Relaxed point defects in Ta5B6 (Cmmm)

Each is one defect in a periodic cell, named by the atoms that it adds and removes. Nearby atoms may have rearranged, and its site needn't be the most stable one. Unless it was free, the lattice is the bulk crystal's, which may come from another functional.

P in place of one Ta atom (B54PTa44), relaxed in r2SCAN:
99
Lattice="9.4261 0 0 0 0 -9.8632 -4.7131 11.3283 0" pbc="T T T"
B 1.576 0.902 -8.215
B 4.716 0.888 -8.217
B 7.855 0.902 -8.215
B 0.002 1.869 -8.218
B 3.152 1.866 -8.213
B 6.279 1.866 -8.213
Ta 0.003 4.384 -8.205
Ta 3.146 4.411 -8.214
Ta 6.286 4.411 -8.214
Ta -1.555 6.937 -8.228
Ta 1.56 6.936 -8.228
Ta 4.716 6.938 -8.218
B -1.559 9.507 -8.203
B 1.564 9.507 -8.203
B 4.715 9.479 -8.21
B -3.135 10.445 -8.214
B 0.002 10.398 -8.244
B 3.14 10.446 -8.214
Ta 0.003 0.015 -6.565
Ta 3.142 0.019 -6.559
Ta 6.29 0.019 -6.559
Ta 1.575 2.603 -6.574
Ta 4.716 2.605 -6.572
Ta 7.856 2.603 -6.574
B -1.568 5.152 -6.579
B 1.573 5.152 -6.579
B 4.716 5.157 -6.571
B 0.003 6.208 -6.575
B 3.148 6.204 -6.577
B 6.283 6.204 -6.577
Ta -3.136 8.752 -6.577
Ta 3.141 8.752 -6.577
Ta 0.002 8.769 -6.532
B 1.573 0.914 -4.931
B 4.716 0.92 -4.931
B 7.858 0.914 -4.931
B 0.002 1.883 -4.931
B 3.144 1.887 -4.931
B 6.288 1.887 -4.931
Ta 0.003 4.415 -4.931
Ta 3.144 4.421 -4.931
Ta 6.287 4.421 -4.931
Ta -1.569 6.936 -4.931
Ta 1.574 6.936 -4.931
Ta 4.716 6.947 -4.931
B -1.579 9.485 -4.931
B 1.584 9.486 -4.931
B 4.716 9.469 -4.931
B -3.145 10.445 -4.931
B 3.15 10.445 -4.931
B 0.003 10.457 -4.931
Ta 0.003 0.015 -3.296
Ta 3.142 0.019 -3.302
Ta 6.29 0.019 -3.303
Ta 1.575 2.603 -3.287
Ta 4.716 2.605 -3.29
Ta 7.856 2.603 -3.287
B -1.568 5.152 -3.283
B 1.573 5.152 -3.283
B 4.716 5.157 -3.291
B 0.003 6.208 -3.286
B 3.148 6.204 -3.285
B 6.283 6.204 -3.285
Ta -3.136 8.752 -3.284
Ta 0.002 8.769 -3.329
Ta 3.141 8.752 -3.284
Ta 0.003 4.384 -1.656
B -1.559 9.507 -1.659
B 1.564 9.507 -1.659
B 4.715 9.479 -1.652
B 1.576 0.902 -1.647
B 4.716 0.888 -1.645
B 7.855 0.902 -1.647
B 0.002 1.869 -1.644
B 3.152 1.866 -1.649
B 6.279 1.866 -1.649
Ta 3.146 4.411 -1.648
Ta 6.286 4.411 -1.648
Ta -1.555 6.937 -1.633
Ta 1.56 6.936 -1.633
Ta 4.716 6.938 -1.644
B -3.135 10.445 -1.648
B 0.002 10.398 -1.618
B 3.14 10.446 -1.648
Ta 0.002 0.006 0.001
Ta 1.579 2.579 0.001
Ta 4.716 2.591 0.001
Ta 7.852 2.579 0.001
B -1.576 5.095 0.001
B 1.581 5.095 0.001
B 4.716 5.151 0.001
B 0.003 6.038 0.001
B 3.145 6.206 0.001
B 6.287 6.206 0.001
P 0.003 8.012 0.001
Ta -3.151 8.758 0.001
Ta 3.156 8.758 0.001
Ta -1.549 11.31 0.001
Ta 1.554 11.31 0.001

P in place of one B atom (B53PTa45), relaxed in r2SCAN:
99
Lattice="9.4261 0 0 0 0 -9.8632 -4.7131 11.3283 0" pbc="T T T"
B 1.571 0.895 -8.217
B 4.713 0.897 -8.218
B 7.855 0.895 -8.217
B 0 1.863 -8.22
B 3.143 1.867 -8.217
B 6.284 1.867 -8.217
Ta 0 4.386 -8.201
Ta 3.151 4.393 -8.208
Ta 6.276 4.393 -8.208
Ta -1.61 6.943 -8.177
Ta 1.61 6.943 -8.177
Ta 4.713 6.927 -8.213
B -1.574 9.467 -8.216
B 1.574 9.467 -8.216
B 4.713 9.466 -8.218
B -3.144 10.436 -8.218
B 0 10.442 -8.21
B 3.144 10.436 -8.218
Ta 0 0.005 -6.575
Ta 3.142 0.001 -6.572
Ta 6.285 0.001 -6.572
Ta 1.572 2.588 -6.573
Ta 4.713 2.584 -6.573
Ta 7.855 2.588 -6.573
B -1.575 5.137 -6.569
B 1.575 5.137 -6.569
B 4.713 5.14 -6.567
B 0 6.191 -6.562
B 3.155 6.181 -6.563
B 6.272 6.181 -6.563
Ta -3.145 8.743 -6.573
Ta 0 8.744 -6.57
Ta 3.145 8.743 -6.573
B 1.571 0.897 -4.932
B 4.713 0.894 -4.932
B 7.855 0.897 -4.932
B 0 1.866 -4.932
B 3.142 1.863 -4.932
B 6.284 1.863 -4.932
Ta 0 4.403 -4.932
Ta 3.142 4.396 -4.932
Ta 6.284 4.396 -4.932
Ta -1.573 6.928 -4.932
Ta 1.573 6.928 -4.932
Ta 4.713 6.93 -4.932
B -1.573 9.467 -4.932
B 1.573 9.467 -4.932
B 4.713 9.469 -4.932
B -3.143 10.436 -4.932
B 0 10.433 -4.932
B 3.143 10.436 -4.932
Ta 0 0.005 -3.288
Ta 3.142 0.001 -3.291
Ta 6.285 0.001 -3.291
Ta 1.572 2.588 -3.29
Ta 4.713 2.584 -3.29
Ta 7.855 2.588 -3.29
B -1.575 5.137 -3.294
B 1.575 5.137 -3.294
B 4.713 5.14 -3.297
B 0 6.191 -3.302
B 3.155 6.181 -3.3
B 6.272 6.181 -3.3
Ta -3.145 8.743 -3.29
Ta 0 8.744 -3.294
Ta 3.145 8.743 -3.29
Ta 0 4.386 -1.662
Ta 3.151 4.393 -1.656
Ta 6.276 4.393 -1.656
Ta -1.61 6.943 -1.687
Ta 1.61 6.943 -1.687
Ta 4.713 6.927 -1.65
B 0 10.442 -1.653
B 1.571 0.895 -1.646
B 4.713 0.897 -1.645
B 7.855 0.895 -1.646
B 0 1.863 -1.643
B 3.143 1.867 -1.646
B 6.284 1.867 -1.646
B -1.574 9.467 -1.648
B 1.574 9.467 -1.648
B 4.713 9.466 -1.645
B -3.144 10.436 -1.645
B 3.144 10.436 -1.645
Ta 3.141 0.005 0
Ta 6.285 0.005 0
Ta 1.574 2.582 0
Ta 4.713 2.587 0
Ta 7.852 2.582 0
B -1.661 5.057 0
B 1.661 5.057 0
B 4.713 5.134 0
B 3.162 6.185 0
B 6.265 6.185 0
P 0 6.258 0
Ta -3.147 8.743 0
Ta 3.147 8.743 0
Ta 0 8.786 0
Ta -4.713 11.327 0

In in place of one Ta atom (B54InTa44), relaxed in r2SCAN:
99
Lattice="9.4261 0 0 0 0 -9.8632 -4.7131 11.3283 0" pbc="T T T"
Ta 3.145 0.001 -9.86
Ta 6.287 0.001 -9.86
Ta 4.716 2.59 -9.857
Ta 4.716 11.314 -9.861
B 1.574 0.885 -8.218
B 4.716 0.898 -8.218
B 7.857 0.885 -8.218
B 0.002 1.751 -8.218
B 3.142 1.867 -8.218
B 6.289 1.867 -8.218
In 0.003 4.329 -8.218
Ta 3.123 4.408 -8.218
Ta 6.308 4.408 -8.218
Ta -1.56 6.92 -8.218
Ta 1.565 6.92 -8.218
Ta 4.716 6.919 -8.218
B -1.564 9.456 -8.218
B 1.569 9.456 -8.218
B 4.716 9.452 -8.218
B -3.135 10.422 -8.218
B 0.003 10.43 -8.218
B 3.14 10.422 -8.218
Ta 3.145 0.001 -6.577
Ta 6.287 0.001 -6.577
Ta 1.579 2.573 -6.561
Ta 4.716 2.59 -6.58
Ta 7.852 2.573 -6.561
B 4.716 5.141 -6.573
B 3.149 6.196 -6.567
B 6.282 6.196 -6.567
Ta -3.136 8.734 -6.574
Ta 0.003 8.746 -6.564
Ta 3.141 8.734 -6.574
Ta 4.716 11.314 -6.576
B -1.598 5.179 -6.525
B 1.603 5.179 -6.525
B 0.003 6.239 -6.544
B 1.573 0.897 -4.932
B 4.716 0.904 -4.933
B 7.858 0.897 -4.932
B 0.003 1.868 -4.919
B 3.143 1.874 -4.937
B 6.288 1.874 -4.937
Ta 0.003 4.4 -4.905
Ta 3.149 4.407 -4.925
Ta 6.282 4.407 -4.925
Ta -1.57 6.937 -4.921
Ta 1.575 6.937 -4.921
Ta 4.716 6.93 -4.925
B -1.569 9.467 -4.93
B 1.574 9.467 -4.93
B 4.716 9.455 -4.935
B -3.138 10.433 -4.929
B 0.003 10.439 -4.933
B 3.143 10.433 -4.929
Ta 3.147 0.009 -3.287
Ta 6.284 0.009 -3.287
Ta 1.577 2.587 -3.287
Ta 4.716 2.596 -3.287
Ta 7.854 2.587 -3.287
B -1.572 5.14 -3.287
B 1.577 5.14 -3.287
B 4.716 5.141 -3.287
B 0.003 6.201 -3.287
B 3.15 6.19 -3.287
B 6.281 6.19 -3.287
Ta -3.141 8.743 -3.287
Ta 3.146 8.743 -3.287
Ta 0.003 8.751 -3.287
Ta -4.711 11.321 -3.287
B 0.003 1.868 -1.654
Ta 0.003 4.4 -1.669
Ta -1.57 6.937 -1.653
Ta 1.575 6.937 -1.653
B 1.573 0.897 -1.642
B 4.716 0.904 -1.641
B 7.859 0.897 -1.642
B 3.143 1.874 -1.637
B 6.288 1.874 -1.637
Ta 3.149 4.407 -1.649
Ta 6.282 4.407 -1.649
Ta 4.716 6.93 -1.649
B -1.569 9.467 -1.643
B 1.574 9.467 -1.643
B 4.716 9.455 -1.638
B -3.138 10.433 -1.645
B 0.003 10.439 -1.641
B 3.143 10.433 -1.645
Ta 1.579 2.573 -0.013
Ta 7.852 2.573 -0.013
B 4.716 5.141 0
B -1.598 5.179 -0.049
B 1.603 5.179 -0.049
B 0.003 6.239 -0.03
B 3.149 6.196 -0.006
B 6.282 6.196 -0.006
Ta -3.136 8.734 0
Ta 0.003 8.746 -0.01
Ta 3.141 8.734 0

In in place of one B atom (B53InTa45), relaxed in r2SCAN:
99
Lattice="9.4261 0 0 0 0 -9.8632 -4.7131 11.3283 0" pbc="T T T"
B 1.57 0.893 -8.216
B 4.713 0.904 -8.213
B 7.856 0.893 -8.216
B 0 1.855 -8.219
B 3.141 1.87 -8.216
B 6.285 1.87 -8.216
Ta 3.161 4.387 -8.194
Ta 6.266 4.387 -8.194
Ta 4.713 6.92 -8.212
B -1.581 9.478 -8.208
B 1.581 9.478 -8.208
B 4.713 9.465 -8.221
B -3.145 10.439 -8.218
B 3.145 10.439 -8.218
B 0 10.459 -8.197
Ta 0 4.328 -8.126
Ta -1.675 6.98 -8.067
Ta 1.675 6.98 -8.067
Ta 0 0.006 -6.574
Ta 3.14 0.005 -6.569
Ta 6.286 0.005 -6.569
Ta 1.574 2.579 -6.566
Ta 4.713 2.578 -6.568
Ta 7.852 2.579 -6.566
B -1.584 5.131 -6.557
B 1.584 5.131 -6.557
B 4.713 5.139 -6.553
B 0 6.193 -6.562
Ta -3.155 8.753 -6.563
Ta 0 8.754 -6.565
Ta 3.155 8.753 -6.563
B 3.173 6.169 -6.539
B 6.253 6.169 -6.539
B 1.571 0.893 -4.932
B 4.713 0.892 -4.932
B 7.855 0.893 -4.932
B 0 1.861 -4.932
B 3.144 1.863 -4.932
B 6.282 1.863 -4.932
Ta 0 4.407 -4.932
Ta 3.147 4.386 -4.932
Ta 6.279 4.386 -4.932
Ta -1.577 6.925 -4.932
Ta 1.577 6.925 -4.932
Ta 4.713 6.937 -4.932
B -1.575 9.475 -4.932
B 1.575 9.475 -4.932
B 4.713 9.474 -4.932
B -3.143 10.446 -4.932
B 0 10.442 -4.932
B 3.143 10.446 -4.932
Ta 0 0.006 -3.289
Ta 3.14 0.005 -3.294
Ta 6.286 0.005 -3.294
Ta 1.574 2.579 -3.297
Ta 4.713 2.578 -3.295
Ta 7.852 2.579 -3.297
B -1.584 5.131 -3.306
B 1.584 5.131 -3.306
B 4.713 5.139 -3.31
B 0 6.193 -3.301
B 3.173 6.169 -3.324
B 6.253 6.169 -3.324
Ta -3.155 8.753 -3.3
Ta 0 8.754 -3.298
Ta 3.155 8.753 -3.3
Ta -1.675 6.98 -1.796
Ta 1.675 6.98 -1.796
B 4.713 0.904 -1.65
Ta 0 4.328 -1.737
Ta 3.161 4.387 -1.67
Ta 6.266 4.387 -1.67
Ta 4.713 6.92 -1.651
B -1.581 9.478 -1.655
B 1.581 9.478 -1.655
B 0 10.459 -1.666
B 1.57 0.893 -1.648
B 7.856 0.893 -1.648
B 0 1.855 -1.644
B 3.141 1.87 -1.647
B 6.285 1.87 -1.647
B 4.713 9.465 -1.642
B -3.145 10.439 -1.646
B 3.145 10.439 -1.646
Ta 3.134 0.016 0
Ta 6.292 0.016 0
Ta 1.573 2.571 0
Ta 4.713 2.587 0
Ta 7.853 2.571 0
B -1.73 4.968 0
B 1.73 4.968 0
B 4.713 5.141 0
B 3.15 6.17 0
B 6.276 6.17 0
In 0 6.296 0
Ta -3.139 8.74 0
Ta 3.139 8.74 0
Ta 0 8.891 0
Ta 4.713 11.323 0

Fe in place of one Ta atom (B54FeTa44, net moment 2.9 μB), relaxed in r2SCAN:
99
Lattice="9.4261 0 0 0 0 -9.8632 -4.7131 11.3283 0" pbc="T T T"
B 1.575 0.891 -8.22
B 4.713 0.886 -8.221
B 7.851 0.891 -8.22
B 0 1.862 -8.218
B 3.147 1.861 -8.22
B 6.28 1.861 -8.22
Ta 0 4.393 -8.219
Ta 3.138 4.41 -8.224
Ta 6.288 4.41 -8.224
Ta -1.553 6.942 -8.236
Ta 1.553 6.942 -8.236
Ta 4.713 6.927 -8.223
B -1.553 9.453 -8.238
B 1.553 9.453 -8.238
B 4.713 9.464 -8.221
B -3.136 10.428 -8.221
B 0 10.402 -8.248
B 3.136 10.428 -8.221
Ta 0 0.002 -6.571
Ta 1.572 2.591 -6.577
Ta 4.713 2.594 -6.577
Ta 7.854 2.591 -6.577
B -1.57 5.149 -6.582
B 1.57 5.149 -6.582
B 4.713 5.143 -6.576
B 0 6.198 -6.577
B 3.136 6.199 -6.582
B 6.29 6.199 -6.582
Ta -3.139 8.743 -6.577
Ta 0 8.735 -6.571
Ta 3.139 8.743 -6.577
Ta -1.569 11.325 -6.58
Ta 1.569 11.325 -6.58
B 1.574 0.898 -4.932
B 4.713 0.899 -4.932
B 7.852 0.898 -4.932
B 0 1.87 -4.932
B 3.144 1.868 -4.932
B 6.282 1.868 -4.932
Ta 0 4.405 -4.932
Ta 3.14 4.407 -4.932
Ta 6.286 4.407 -4.932
Ta -1.571 6.93 -4.932
Ta 1.571 6.93 -4.932
Ta 4.713 6.93 -4.932
B -1.572 9.463 -4.932
B 1.572 9.463 -4.932
B 4.713 9.457 -4.932
B -3.143 10.433 -4.932
B 0 10.433 -4.932
B 3.143 10.433 -4.932
Ta 0 0.002 -3.292
Ta 1.572 2.591 -3.287
Ta 4.713 2.594 -3.287
Ta 7.854 2.591 -3.287
B -1.57 5.149 -3.281
B 1.57 5.149 -3.281
B 4.713 5.143 -3.287
B 0 6.198 -3.286
B 3.136 6.199 -3.281
B 6.29 6.199 -3.281
Ta -3.139 8.743 -3.286
Ta 0 8.735 -3.292
Ta 3.139 8.743 -3.286
Ta -1.569 11.325 -3.284
Ta 1.569 11.325 -3.284
B 1.575 0.891 -1.643
B 4.713 0.886 -1.643
B 7.851 0.891 -1.643
B 0 1.862 -1.645
B 3.147 1.861 -1.643
B 6.28 1.861 -1.643
Ta 0 4.393 -1.644
Ta 3.138 4.41 -1.639
Ta 6.288 4.41 -1.639
Ta -1.553 6.942 -1.628
Ta 1.553 6.942 -1.628
Ta 4.713 6.927 -1.641
B -1.553 9.453 -1.625
B 1.553 9.453 -1.625
B 4.713 9.464 -1.642
B -3.136 10.428 -1.642
B 0 10.402 -1.615
B 3.136 10.428 -1.642
Ta 1.571 2.58 0
Ta 4.713 2.59 0
Ta 7.855 2.58 0
B -1.561 5.139 0
B 1.561 5.139 0
B 4.713 5.143 0
B 0 6.141 0
B 3.136 6.198 0
B 6.29 6.198 0
Ta -3.131 8.732 0
Ta 3.131 8.732 0
Fe 0 8.775 0
Ta -1.561 11.317 0
Ta 1.561 11.317 0
Ta 4.713 11.322 0

Fe in place of one B atom (B53FeTa45), relaxed in r2SCAN:
99
Lattice="9.4261 0 0 0 0 -9.8632 -4.7131 11.3283 0" pbc="T T T"
B 1.643 0.867 -8.219
B 4.713 0.901 -8.219
B 7.783 0.867 -8.219
Fe 0 1.927 -8.219
B 3.168 1.858 -8.219
B 6.258 1.858 -8.219
Ta 3.145 4.408 -8.219
Ta 6.281 4.408 -8.219
Ta 0 4.461 -8.219
Ta -1.573 6.934 -8.219
Ta 1.573 6.934 -8.219
Ta 4.713 6.93 -8.219
B -1.568 9.447 -8.219
B 1.568 9.447 -8.219
B 4.713 9.475 -8.219
B -3.118 10.419 -8.219
B 0 10.428 -8.219
B 3.118 10.419 -8.219
Ta 3.15 0 -6.571
Ta 6.276 0 -6.571
Ta 4.713 2.587 -6.568
B -1.572 5.14 -6.575
B 1.572 5.14 -6.575
B 4.713 5.141 -6.572
B 0 6.214 -6.565
B 3.141 6.191 -6.572
B 6.285 6.191 -6.572
Ta -3.142 8.732 -6.57
Ta 0 8.737 -6.57
Ta 3.142 8.732 -6.57
Ta 1.598 2.62 -6.539
Ta 7.828 2.62 -6.539
Ta 4.713 11.307 -6.549
B 1.57 0.896 -4.936
B 4.713 0.89 -4.925
B 7.856 0.896 -4.936
B 0 1.868 -4.927
B 3.15 1.854 -4.918
B 6.276 1.854 -4.918
Ta 0 4.407 -4.93
Ta 3.145 4.403 -4.925
Ta 6.282 4.403 -4.925
Ta -1.573 6.927 -4.926
Ta 1.573 6.927 -4.926
Ta 4.713 6.924 -4.926
B -1.573 9.457 -4.93
B 1.573 9.457 -4.93
B 4.713 9.454 -4.927
B -3.144 10.428 -4.928
B 0 10.423 -4.926
B 3.144 10.428 -4.928
Ta 0 -0.001 -3.288
Ta 1.572 2.587 -3.288
Ta 4.713 2.582 -3.288
Ta 7.854 2.587 -3.288
B -1.574 5.141 -3.288
B 1.574 5.141 -3.288
B 4.713 5.134 -3.288
B 0 6.196 -3.288
B 3.143 6.192 -3.288
B 6.283 6.192 -3.288
Ta -3.14 8.733 -3.288
Ta 0 8.736 -3.288
Ta 3.14 8.733 -3.288
Ta -1.566 11.321 -3.288
Ta 1.566 11.321 -3.288
B 4.713 0.89 -1.65
B 3.15 1.854 -1.658
B 6.276 1.854 -1.658
Ta 3.145 4.403 -1.651
Ta 6.282 4.403 -1.651
B 1.57 0.896 -1.639
B 7.856 0.896 -1.639
B 0 1.868 -1.649
Ta 0 4.407 -1.645
Ta -1.573 6.927 -1.649
Ta 1.573 6.927 -1.649
Ta 4.713 6.924 -1.649
B -1.573 9.457 -1.645
B 1.573 9.457 -1.645
B 4.713 9.454 -1.649
B -3.144 10.428 -1.648
B 0 10.423 -1.649
B 3.144 10.428 -1.648
Ta 3.15 0 -0.004
Ta 6.276 0 -0.004
Ta 1.598 2.62 -0.036
Ta 4.713 2.587 -0.008
Ta 7.828 2.62 -0.036
B -1.572 5.14 0
B 1.572 5.14 0
B 4.713 5.141 -0.004
B 0 6.214 -0.01
B 3.141 6.191 -0.004
B 6.285 6.191 -0.004
Ta -3.142 8.732 -0.006
Ta 0 8.737 -0.005
Ta 3.142 8.732 -0.006
Ta 4.713 11.307 -0.026

V in place of one Ta atom (B54Ta44V), relaxed in r2SCAN:
99
Lattice="9.4261 0 0 0 0 -9.8632 -4.7131 11.3283 0" pbc="T T T"
B 0 10.404 -8.252
B 1.573 0.893 -8.222
B 4.713 0.887 -8.224
B 7.853 0.893 -8.222
B 0 1.866 -8.22
B 3.144 1.863 -8.222
B 6.282 1.863 -8.222
Ta 0 4.403 -8.22
Ta 3.14 4.407 -8.221
Ta 6.286 4.407 -8.221
Ta -1.559 6.941 -8.233
Ta 1.559 6.941 -8.233
Ta 4.713 6.928 -8.221
B -1.551 9.446 -8.247
B 1.551 9.446 -8.247
B 4.713 9.461 -8.223
B -3.137 10.429 -8.222
B 3.137 10.429 -8.222
Ta 0 0 -6.576
Ta 1.572 2.59 -6.577
Ta 4.713 2.591 -6.578
Ta 7.854 2.59 -6.577
B -1.57 5.145 -6.58
B 1.57 5.145 -6.58
B 4.713 5.139 -6.577
B 0 6.197 -6.579
B 3.138 6.196 -6.579
B 6.288 6.196 -6.579
Ta -3.138 8.741 -6.58
Ta 0 8.738 -6.583
Ta 3.138 8.741 -6.58
Ta -1.568 11.324 -6.582
Ta 1.568 11.324 -6.582
B 1.573 0.894 -4.932
B 4.713 0.895 -4.932
B 7.853 0.894 -4.932
B 0 1.869 -4.932
B 3.143 1.865 -4.932
B 6.283 1.865 -4.932
Ta 0 4.406 -4.932
Ta 3.141 4.405 -4.932
Ta 6.285 4.405 -4.932
Ta -1.57 6.93 -4.932
Ta 1.57 6.93 -4.932
Ta 4.713 6.929 -4.932
B -1.569 9.46 -4.932
B 1.569 9.46 -4.932
B 4.713 9.458 -4.932
B -3.142 10.431 -4.932
B 0 10.431 -4.932
B 3.142 10.431 -4.932
Ta 0 0 -3.287
Ta 1.572 2.59 -3.286
Ta 4.713 2.591 -3.286
Ta 7.854 2.59 -3.286
B -1.57 5.145 -3.284
B 1.57 5.145 -3.284
B 4.713 5.139 -3.286
B 0 6.197 -3.284
B 3.138 6.196 -3.284
B 6.288 6.196 -3.284
Ta -3.138 8.741 -3.283
Ta 0 8.738 -3.28
Ta 3.138 8.741 -3.283
Ta -1.568 11.324 -3.281
Ta 1.568 11.324 -3.281
B 1.573 0.893 -1.641
B 4.713 0.887 -1.639
B 7.853 0.893 -1.641
B 0 1.866 -1.643
B 3.144 1.863 -1.641
B 6.282 1.863 -1.641
Ta 0 4.403 -1.643
Ta 3.14 4.407 -1.642
Ta 6.286 4.407 -1.642
Ta -1.559 6.941 -1.63
Ta 1.559 6.941 -1.63
Ta 4.713 6.928 -1.642
B -1.551 9.446 -1.616
B 1.551 9.446 -1.616
B 4.713 9.461 -1.64
B -3.137 10.429 -1.641
B 0 10.404 -1.611
B 3.137 10.429 -1.641
Ta 1.57 2.59 0
Ta 4.713 2.591 0
Ta 7.856 2.59 0
B -1.567 5.143 0
B 1.567 5.143 0
B 4.713 5.139 0
B 0 6.2 0
B 3.138 6.198 0
B 6.288 6.198 0
Ta -3.133 8.735 0
Ta 3.133 8.735 0
V 0 8.762 0
Ta -4.713 11.327 0
Ta -1.564 11.316 0
Ta 1.564 11.316 0

V in place of one B atom (B53Ta45V), relaxed in r2SCAN:
99
Lattice="9.4261 0 0 0 0 -9.8632 -4.7131 11.3283 0" pbc="T T T"
B 1.67 0.836 -8.219
B 7.757 0.836 -8.219
B 4.713 0.893 -8.219
B 3.173 1.852 -8.219
B 6.253 1.852 -8.219
V 0 2.097 -8.219
Ta 3.146 4.412 -8.219
Ta 6.281 4.412 -8.219
Ta 0 4.524 -8.219
Ta -1.575 6.942 -8.219
Ta 1.575 6.942 -8.219
Ta 4.713 6.92 -8.219
B -1.565 9.442 -8.219
B 1.565 9.442 -8.219
B 4.713 9.457 -8.219
B -3.117 10.407 -8.219
B 0 10.425 -8.219
B 3.117 10.407 -8.219
Ta 4.713 2.586 -6.572
B 4.713 5.139 -6.571
B -1.575 5.154 -6.566
B 1.575 5.154 -6.566
B 3.142 6.195 -6.57
B 6.284 6.195 -6.57
Ta -3.138 8.727 -6.572
Ta 0 8.737 -6.569
Ta 3.138 8.727 -6.572
Ta -1.557 11.32 -6.567
Ta 1.557 11.32 -6.567
Ta 4.713 11.303 -6.571
Ta 1.635 2.607 -6.506
Ta 7.791 2.607 -6.506
B 0 6.229 -6.545
B 1.572 0.885 -4.931
B 4.713 0.884 -4.919
B 7.854 0.885 -4.931
B 3.158 1.845 -4.906
B 6.268 1.845 -4.906
B 0 1.855 -4.929
Ta 0 4.411 -4.921
Ta 3.149 4.408 -4.92
Ta 6.277 4.408 -4.92
Ta -1.574 6.928 -4.919
Ta 1.574 6.928 -4.919
Ta 4.713 6.927 -4.93
B -1.573 9.453 -4.927
B 1.573 9.453 -4.927
B 4.713 9.465 -4.938
B -3.141 10.424 -4.929
B 0 10.419 -4.922
B 3.141 10.424 -4.929
Ta 1.569 2.588 -3.288
Ta 4.713 2.582 -3.288
Ta 7.857 2.588 -3.288
B -1.575 5.141 -3.288
B 1.575 5.141 -3.288
B 4.713 5.137 -3.288
B 0 6.19 -3.288
B 3.146 6.195 -3.288
B 6.28 6.195 -3.288
Ta -3.147 8.737 -3.288
Ta 0 8.734 -3.288
Ta 3.147 8.737 -3.288
Ta -1.565 11.317 -3.288
Ta 1.565 11.317 -3.288
Ta 4.713 11.325 -3.288
B 4.713 0.884 -1.656
B 3.158 1.845 -1.669
B 6.268 1.845 -1.669
Ta 0 4.411 -1.654
Ta 3.149 4.408 -1.655
Ta 6.277 4.408 -1.655
Ta -1.574 6.928 -1.656
Ta 1.574 6.928 -1.656
B 0 10.419 -1.654
B 1.572 0.885 -1.645
B 7.854 0.885 -1.645
B 0 1.855 -1.646
Ta 4.713 6.927 -1.645
B -1.573 9.453 -1.648
B 1.573 9.453 -1.648
B 4.713 9.465 -1.638
B -3.141 10.424 -1.646
B 3.141 10.424 -1.646
Ta 1.635 2.607 -0.07
Ta 7.791 2.607 -0.07
Ta 4.713 2.586 -0.003
B 4.713 5.139 -0.005
B -1.575 5.154 -0.009
B 1.575 5.154 -0.009
B 0 6.229 -0.031
B 3.142 6.195 -0.006
B 6.284 6.195 -0.006
Ta -3.138 8.727 -0.003
Ta 0 8.737 -0.006
Ta 3.138 8.727 -0.003
Ta -1.557 11.32 -0.008
Ta 1.557 11.32 -0.008
Ta 4.713 11.303 -0.005
